Relaxed structures from a DFT study of C on Ga's site at the perfect screw dislocation in GaAs (F-43m)

They can include metastable forms and reference structures, such as a clean host or a free molecule. Learned potentials proposed many of the starting structures, and made any amorphous part.

The defect in the dipole's cell (As288CGa287, charge -1), relaxed in r2SCAN:
576
Lattice="21.2493 -19.6576 2.0034 20.655 19.6576 -2.0062 0 0 16.0337" pbc="T T T"
Ga 30.112 10.234 -0.986
As 13.84 9.352 -0.753
As 27.783 9.459 -0.778
Ga 13.84 6.897 -0.681
As 25.482 6.174 -0.586
Ga 16.155 10.183 -0.598
Ga 23.129 10.259 -0.581
As 16.149 12.638 -0.558
Ga 25.431 13.557 -0.603
As 18.516 6.126 -0.51
Ga 20.829 6.965 -0.498
As 20.813 9.421 -0.536
As 23.114 12.718 -0.513
Ga 18.459 13.478 -0.471
Ga 18.549 3.674 -0.366
As 18.433 15.932 -0.318
Ga 20.731 16.786 -0.292
Ga 40.7 0.401 0.026
As 20.643 19.235 -0.027
Ga 5.78 0.481 0.113
As 28.14 -0.489 0.228
Ga 33.683 0.372 0.202
As 25.7 -3.678 0.408
Ga 14.125 -2.951 0.38
As 5.683 2.921 0.385
Ga 35.955 3.62 0.438
Ga 28.037 -2.929 0.578
As 33.628 2.815 0.592
Ga 8.001 3.693 0.621
As 11.855 -3.878 0.691
As 8.008 6.158 0.734
As 30.406 -6.944 0.843
Ga 11.812 -6.294 0.768
Ga 31.285 6.928 0.865
Ga 29.048 3.66 1.027
As 10.335 9.398 0.984
As 31.289 9.395 0.965
As 9.461 -6.967 1.111
C 29.905 -0.198 1.054
As 28.965 6.134 1.127
Ga 10.329 6.938 1.062
Ga 32.718 -6.126 1.19
As 32.693 -3.634 1.242
Ga 12.665 10.177 1.207
As 12.73 2.786 1.329
Ga 26.622 10.276 1.266
As 15.019 6.094 1.37
Ga 24.315 6.991 1.421
As 17.325 9.38 1.423
As 24.3 9.451 1.405
As 26.616 12.74 1.352
Ga 14.981 13.448 1.438
Ga 7.038 -2.767 1.525
As 26.711 2.859 1.525
Ga 15.035 3.637 1.517
As 21.998 6.155 1.512
Ga 17.336 6.925 1.471
Ga 19.639 10.218 1.47
As 19.623 12.673 1.527
Ga 21.933 13.515 1.518
As 4.736 -3.639 1.581
Ga 35.026 -2.92 1.607
As 10.714 -0.564 1.66
As 19.719 2.853 1.675
Ga 22.025 3.697 1.651
As 21.895 15.968 1.683
Ga 12.95 0.371 1.918
As 34.983 -0.483 2.049
As 17.518 -0.449 2.021
As 24.384 -0.418 1.986
Ga 2.269 0.436 2.006
Ga 19.816 0.405 1.964
Ga 26.662 0.401 1.96
As 6.952 -0.333 2.097
Ga 37.272 0.387 2.059
As 19.99 -16.806 2.294
Ga 22.295 -15.957 2.308
As 22.194 -3.697 2.293
Ga 17.574 -2.901 2.273
Ga 24.498 -2.858 2.34
As 22.275 -13.503 2.444
As 19.919 -6.99 2.442
Ga 22.229 -6.15 2.448
As 15.272 -3.75 2.401
As 37.163 2.828 2.39
Ga 4.526 3.726 2.408
Ga 17.615 -12.743 2.492
Ga 24.587 -12.669 2.517
As 17.615 -10.284 2.541
As 24.587 -10.213 2.548
Ga 19.927 -9.446 2.492
Ga 15.278 -6.205 2.535
As 15.301 -13.574 2.588
As 26.908 -6.925 2.614
Ga 10.611 -2.911 2.61
Ga 12.96 -9.483 2.75
Ga 26.901 -9.375 2.683
As 29.287 -3.689 2.666
As 9.175 3.011 2.724
Ga 32.476 3.629 2.718
As 12.967 -7.03 2.768
Ga 29.246 -6.14 2.813
As 32.465 6.097 2.82
Ga 29.94 0.54 2.941
Ga 30.113 10.237 3.016
Ga 9.072 0.606 3.07
As 30.125 2.952 3.105
As 11.524 6.106 3.136
As 33.917 -7.028 3.196
Ga 8.289 -6.099 3.179
Ga 11.526 3.64 3.229
Ga 27.81 6.955 3.181
As 27.793 9.427 3.223
Ga 31.599 -2.92 3.329
Ga 13.843 6.917 3.334
As 13.832 9.377 3.264
As 8.313 -3.627 3.359
As 25.484 6.166 3.408
Ga 16.153 10.189 3.413
Ga 23.124 10.251 3.426
Ga 25.425 13.548 3.397
Ga 25.519 3.705 3.511
As 18.507 6.115 3.5
Ga 20.822 6.956 3.507
As 20.808 9.413 3.472
As 16.143 12.643 3.457
As 23.11 12.709 3.495
Ga 18.454 13.482 3.542
As 36.22 -3.758 3.587
Ga 3.54 -2.833 3.648
As 16.222 2.815 3.584
Ga 18.536 3.659 3.644
Ga 38.519 -2.906 3.71
As 23.202 2.881 3.666
As 18.423 15.936 3.7
Ga 20.723 16.79 3.725
As 38.477 -0.456 3.996
As 3.378 -0.394 3.994
As 20.972 -0.426 3.993
As 27.88 -0.369 3.981
Ga 16.275 0.376 3.966
Ga 23.253 0.434 3.96
Ga 40.759 0.402 4.026
As 20.64 19.238 4.017
As 13.946 -0.48 4.068
Ga 5.647 0.438 4.078
Ga 33.916 0.371 4.126
As 23.471 -16.773 4.288
Ga 18.817 -15.993 4.333
As 18.734 -3.727 4.293
Ga 21.034 -2.875 4.265
As 31.681 -0.586 4.297
Ga 18.757 -6.182 4.44
As 25.689 -3.659 4.401
Ga 14.08 -2.925 4.386
As 5.704 2.905 4.396
As 18.797 -13.538 4.474
As 25.756 -13.479 4.529
Ga 21.107 -12.699 4.458
As 21.1 -10.243 4.498
Ga 23.414 -9.406 4.536
As 16.449 -7.022 4.526
As 23.405 -6.95 4.477
Ga 27.997 -2.807 4.483
Ga 35.98 3.635 4.46
Ga 14.132 -12.766 4.638
Ga 16.45 -9.478 4.562
Ga 25.721 -6.114 4.571
As 33.674 2.794 4.635
Ga 28.071 -12.662 4.701
As 14.139 -10.312 4.707
As 28.074 -10.212 4.709
As 11.745 -3.661 4.675
Ga 7.994 3.829 4.683
Ga 11.757 -6.149 4.766
As 7.986 6.249 4.76
Ga 30.404 -9.442 4.945
As 30.417 -6.994 4.871
Ga 31.285 6.934 4.881
As 10.34 9.401 5.001
As 31.285 9.398 4.968
As 9.45 -6.952 5.124
Ga 10.334 6.947 5.073
Ga 32.767 -6.304 5.202
Ga 28.966 3.671 5.224
As 28.966 6.141 5.166
As 32.808 -3.892 5.262
Ga 12.667 10.177 5.252
Ga 26.616 10.27 5.255
As 12.726 2.736 5.371
As 15.014 6.08 5.382
Ga 24.313 6.98 5.424
As 17.321 9.378 5.434
As 24.299 9.44 5.407
As 26.604 12.728 5.354
Ga 7.055 -2.809 5.501
Ga 15.035 3.613 5.539
As 21.996 6.152 5.516
Ga 17.332 6.918 5.483
Ga 19.638 10.217 5.48
As 19.623 12.675 5.537
Ga 14.979 13.444 5.463
Ga 21.936 13.519 5.526
As 4.74 -3.655 5.585
Ga 35.072 -2.963 5.612
As 26.645 2.914 5.553
Ga 9.037 0.553 5.678
As 19.721 2.851 5.679
Ga 22.029 3.698 5.651
As 21.899 15.975 5.693
Ga 19.793 0.402 5.945
Ga 26.699 0.481 5.914
As 17.508 -0.458 5.972
As 35.132 -0.518 5.999
As 6.825 -0.389 6.032
As 24.41 -0.389 5.995
Ga 12.864 0.331 6.135
Ga 2.275 0.438 6.061
Ga 37.371 0.373 6.053
As 20.002 -16.807 6.3
Ga 22.303 -15.961 6.313
As 22.202 -3.688 6.304
Ga 17.561 -2.907 6.269
Ga 24.505 -2.832 6.344
As 15.262 -3.758 6.383
As 37.188 2.811 6.394
Ga 4.524 3.727 6.391
As 22.282 -13.506 6.452
Ga 17.623 -12.734 6.503
Ga 24.593 -12.667 6.528
Ga 19.93 -9.44 6.503
As 19.922 -6.984 6.455
Ga 15.274 -6.213 6.531
Ga 22.233 -6.142 6.458
As 15.311 -13.565 6.608
As 17.618 -10.276 6.555
As 24.584 -10.214 6.556
As 26.895 -6.94 6.612
As 29.217 -3.67 6.602
Ga 12.956 -9.482 6.726
Ga 26.903 -9.395 6.684
As 12.957 -7.026 6.715
As 9.17 2.867 6.657
Ga 29.217 -6.125 6.79
Ga 10.612 -3.013 6.824
Ga 32.432 3.638 6.757
As 32.458 6.107 6.832
As 31.625 -0.594 6.866
Ga 30.109 10.234 7.026
Ga 31.561 -3.021 7.135
As 10.705 -0.587 7.082
As 11.509 6.1 7.143
Ga 8.269 -6.11 7.196
As 30.11 2.88 7.219
Ga 11.482 3.638 7.207
Ga 27.785 7.008 7.188
As 27.781 9.459 7.224
As 33.915 -7.035 7.27
Ga 13.839 6.899 7.346
As 13.837 9.355 7.284
As 8.273 -3.651 7.397
As 25.474 6.183 7.424
Ga 16.153 10.186 7.428
Ga 23.132 10.255 7.431
Ga 25.431 13.555 7.404
As 18.52 6.123 7.51
Ga 20.834 6.959 7.519
As 20.816 9.417 7.481
As 16.14 12.642 7.477
As 23.116 12.714 7.502
As 36.213 -3.765 7.625
As 16.254 2.819 7.603
Ga 25.493 3.729 7.57
Ga 18.45 13.481 7.554
Ga 38.506 -2.908 7.733
Ga 3.548 -2.824 7.653
As 23.186 2.887 7.681
Ga 18.557 3.67 7.656
As 18.413 15.935 7.718
Ga 20.714 16.786 7.736
Ga 33.776 0.315 7.902
As 3.469 -0.382 8.021
As 20.935 -0.42 7.999
As 27.76 -0.4 7.966
Ga 16.45 0.384 7.98
Ga 23.225 0.438 7.956
As 20.618 19.233 8.024
As 14.203 -0.5 8.062
As 38.439 -0.463 8.053
Ga 40.717 0.399 8.061
Ga 5.776 0.481 8.137
Ga 29.964 0.59 8.22
As 23.468 -16.768 8.304
Ga 18.83 -15.992 8.342
As 18.722 -3.719 8.299
Ga 21.023 -2.87 8.269
Ga 18.749 -6.175 8.448
As 25.686 -3.664 8.4
Ga 14.128 -2.951 8.4
As 5.682 2.922 8.405
Ga 35.964 3.604 8.447
As 18.803 -13.538 8.481
As 25.76 -13.475 8.541
Ga 21.111 -12.699 8.464
As 21.102 -10.244 8.506
Ga 23.415 -9.406 8.545
As 16.438 -7.012 8.536
As 23.404 -6.953 8.485
Ga 27.998 -2.821 8.495
Ga 14.125 -12.746 8.649
Ga 16.442 -9.47 8.572
Ga 25.717 -6.116 8.573
As 33.657 2.736 8.606
Ga 8 3.694 8.639
Ga 28.068 -12.636 8.745
As 14.122 -10.281 8.715
As 28.073 -10.189 8.734
As 11.858 -3.878 8.708
Ga 11.813 -6.294 8.785
As 8.008 6.16 8.752
Ga 30.405 -9.415 8.95
As 30.398 -6.957 8.86
Ga 31.293 6.96 8.901
As 10.333 9.403 9.003
As 31.294 9.42 8.982
As 9.461 -6.966 9.125
Ga 10.329 6.942 9.082
Ga 32.706 -6.15 9.206
Ga 28.97 3.838 9.218
As 28.945 6.262 9.174
Ga 12.655 10.205 9.238
As 32.695 -3.684 9.259
As 12.734 2.786 9.349
Ga 26.62 10.287 9.273
As 15.023 6.095 9.392
Ga 24.316 6.997 9.444
As 17.327 9.381 9.444
As 24.303 9.455 9.42
As 26.618 12.747 9.361
Ga 7.039 -2.768 9.54
Ga 15.039 3.637 9.538
As 22.004 6.153 9.533
Ga 17.34 6.925 9.49
Ga 19.641 10.218 9.487
As 19.623 12.673 9.545
Ga 14.957 13.477 9.465
Ga 21.934 13.513 9.534
As 4.737 -3.642 9.596
Ga 35.012 -2.913 9.609
As 26.678 2.917 9.558
As 10.718 -0.563 9.676
As 19.731 2.852 9.701
Ga 22.038 3.695 9.68
As 21.892 15.966 9.701
Ga 12.954 0.372 9.937
Ga 26.618 0.456 9.925
As 34.853 -0.484 9.977
As 24.355 -0.394 10.009
Ga 2.249 0.434 10.041
Ga 19.839 0.407 10.014
Ga 37.171 0.364 10.048
As 17.535 -0.446 10.055
As 6.954 -0.333 10.115
As 19.997 -16.808 10.316
Ga 22.299 -15.956 10.328
As 22.194 -3.691 10.306
Ga 17.583 -2.898 10.298
Ga 24.494 -2.836 10.34
As 15.279 -3.745 10.421
As 37.149 2.81 10.406
Ga 4.523 3.727 10.427
As 22.277 -13.501 10.463
Ga 17.616 -12.746 10.507
Ga 24.588 -12.665 10.536
Ga 19.928 -9.445 10.508
As 19.92 -6.988 10.459
Ga 22.229 -6.144 10.463
As 15.303 -13.584 10.603
As 17.616 -10.285 10.557
As 24.587 -10.208 10.565
As 26.903 -6.912 10.621
Ga 15.283 -6.199 10.555
As 29.254 -3.63 10.6
Ga 10.615 -2.909 10.627
Ga 26.9 -9.364 10.697
Ga 30.151 0.598 10.735
As 9.176 3.013 10.741
Ga 32.465 3.641 10.736
Ga 12.968 -9.47 10.77
As 12.972 -7.02 10.786
Ga 29.227 -6.087 10.794
As 32.48 6.113 10.834
Ga 30.119 10.258 11.039
Ga 9.075 0.607 11.085
As 33.891 -6.993 11.24
Ga 8.292 -6.096 11.193
Ga 31.548 -2.771 11.23
As 30.127 3.011 11.158
Ga 11.526 3.643 11.246
As 11.524 6.11 11.153
Ga 27.788 7.04 11.228
As 27.786 9.489 11.249
As 13.83 9.388 11.282
As 8.316 -3.625 11.374
As 25.484 6.195 11.44
Ga 13.842 6.925 11.35
Ga 16.151 10.199 11.428
Ga 23.128 10.252 11.445
Ga 25.429 13.546 11.413
As 18.512 6.115 11.517
Ga 20.827 6.957 11.527
As 20.813 9.413 11.488
As 16.137 12.655 11.47
As 23.114 12.708 11.51
As 36.163 -3.726 11.631
As 16.228 2.815 11.602
Ga 25.527 3.736 11.561
Ga 18.449 13.489 11.556
Ga 38.469 -2.895 11.739
Ga 3.538 -2.837 11.663
As 23.223 2.89 11.706
Ga 18.542 3.659 11.665
As 18.409 15.944 11.711
Ga 20.712 16.79 11.739
As 27.994 -0.303 11.849
As 38.346 -0.45 12.039
As 3.378 -0.397 12.014
As 21.037 -0.41 12.049
Ga 16.281 0.377 11.989
Ga 23.346 0.446 12.041
As 20.615 19.238 12.02
As 13.95 -0.476 12.088
Ga 33.695 0.304 12.106
Ga 5.646 0.438 12.095
Ga 40.663 0.394 12.059
As 23.467 -16.773 12.311
Ga 18.802 -16.003 12.348
As 18.756 -3.716 12.315
Ga 21.061 -2.862 12.292
As 31.483 -0.603 12.296
As 25.69 -3.637 12.399
Ga 14.085 -2.921 12.405
Ga 27.978 -2.734 12.419
As 5.705 2.907 12.413
As 18.791 -13.545 12.49
As 25.756 -13.476 12.546
Ga 21.102 -12.701 12.475
As 21.1 -10.242 12.515
As 16.459 -7.013 12.544
As 23.41 -6.942 12.492
Ga 18.768 -6.172 12.459
Ga 35.939 3.616 12.468
Ga 16.458 -9.47 12.579
Ga 23.414 -9.401 12.552
Ga 25.725 -6.096 12.579
As 33.647 2.761 12.637
Ga 14.142 -12.756 12.652
Ga 28.071 -12.654 12.717
As 14.149 -10.302 12.723
As 28.075 -10.202 12.723
As 11.749 -3.653 12.693
Ga 7.995 3.833 12.698
Ga 11.763 -6.138 12.785
As 7.987 6.254 12.774
As 30.405 -6.956 12.863
Ga 31.306 6.963 12.905
Ga 30.401 -9.411 12.952
As 10.337 9.417 13.008
As 31.3 9.422 12.985
As 9.455 -6.936 13.142
Ga 10.333 6.959 13.085
Ga 32.73 -6.196 13.234
As 28.974 6.232 13.177
As 32.719 -3.757 13.259
Ga 29.056 3.794 13.293
Ga 12.66 10.204 13.261
Ga 26.612 10.286 13.294
As 12.724 2.737 13.385
As 15.015 6.078 13.392
As 17.324 9.379 13.443
As 24.299 9.448 13.433
As 26.603 12.74 13.38
Ga 7.059 -2.809 13.515
As 21.998 6.157 13.539
Ga 17.332 6.92 13.496
Ga 24.313 6.989 13.457
Ga 19.64 10.218 13.492
As 19.627 12.676 13.545
Ga 14.973 13.462 13.474
Ga 21.94 13.519 13.539
As 4.744 -3.657 13.597
As 26.726 2.985 13.581
Ga 15.033 3.613 13.551
Ga 34.992 -2.905 13.666
Ga 9.039 0.555 13.691
As 19.725 2.853 13.7
Ga 22.032 3.703 13.677
As 21.905 15.975 13.699
Ga 27.012 0.562 13.897
As 17.522 -0.454 13.992
As 6.829 -0.389 14.044
Ga 19.81 0.404 13.972
As 34.872 -0.471 14.11
As 24.638 -0.348 14.079
Ga 12.857 0.332 14.149
Ga 2.259 0.436 14.069
Ga 37.18 0.358 14.117
As 19.978 -16.812 14.321
Ga 22.286 -15.969 14.332
As 22.245 -3.664 14.328
Ga 17.571 -2.902 14.287
As 15.271 -3.752 14.4
Ga 24.562 -2.803 14.371
As 37.147 2.81 14.415
Ga 4.522 3.726 14.406
As 22.274 -13.511 14.469
Ga 17.615 -12.738 14.519
Ga 24.587 -12.67 14.544
Ga 19.934 -9.434 14.52
As 19.937 -6.973 14.473
Ga 15.283 -6.205 14.548
Ga 22.251 -6.126 14.476
As 15.305 -13.575 14.621
As 17.622 -10.276 14.571
As 24.582 -10.216 14.572
As 26.891 -6.938 14.626
As 29.131 -3.666 14.595
Ga 12.968 -9.467 14.742
Ga 26.901 -9.394 14.699
As 12.966 -7.013 14.731
As 9.17 2.869 14.671
Ga 32.348 3.617 14.721
Ga 29.213 -6.125 14.797
Ga 10.611 -3.011 14.841
As 32.469 6.095 14.843
Ga 31.403 -2.923 15.126
As 10.7 -0.586 15.099
As 30.144 2.624 15.063
Ga 8.27 -6.105 15.217
Ga 11.481 3.641 15.22
As 11.508 6.104 15.154
Ga 27.797 7.007 15.225
As 33.904 -6.999 15.272
As 8.272 -3.648 15.415
As 36.2 -3.745 15.634
As 16.248 2.82 15.615
Ga 25.509 3.71 15.588
Ga 38.498 -2.901 15.749
Ga 3.554 -2.827 15.664
As 23.195 2.887 15.699
As 31.342 -0.584 16.023
As 38.414 -0.455 16.048
As 3.475 -0.383 16.022
As 20.978 -0.414 16.01
Ga 16.438 0.384 15.987
Ga 23.289 0.438 15.962
As 14.195 -0.5 16.073
As 23.463 -16.77 16.318
As 18.734 -3.714 16.315
Ga 21.039 -2.864 16.284
Ga 18.799 -16.003 16.36
As 18.791 -13.546 16.498
Ga 21.102 -12.705 16.48
As 21.1 -10.248 16.523
As 23.407 -6.956 16.506
Ga 18.756 -6.17 16.464
As 25.76 -13.476 16.556
Ga 16.445 -9.467 16.588
Ga 23.413 -9.411 16.562
As 16.444 -7.008 16.552
Ga 25.724 -6.131 16.597
Ga 14.123 -12.745 16.66
As 14.127 -10.279 16.73
As 28.076 -10.185 16.749
Ga 28.069 -12.634 16.76
Ga 30.411 -9.408 16.964
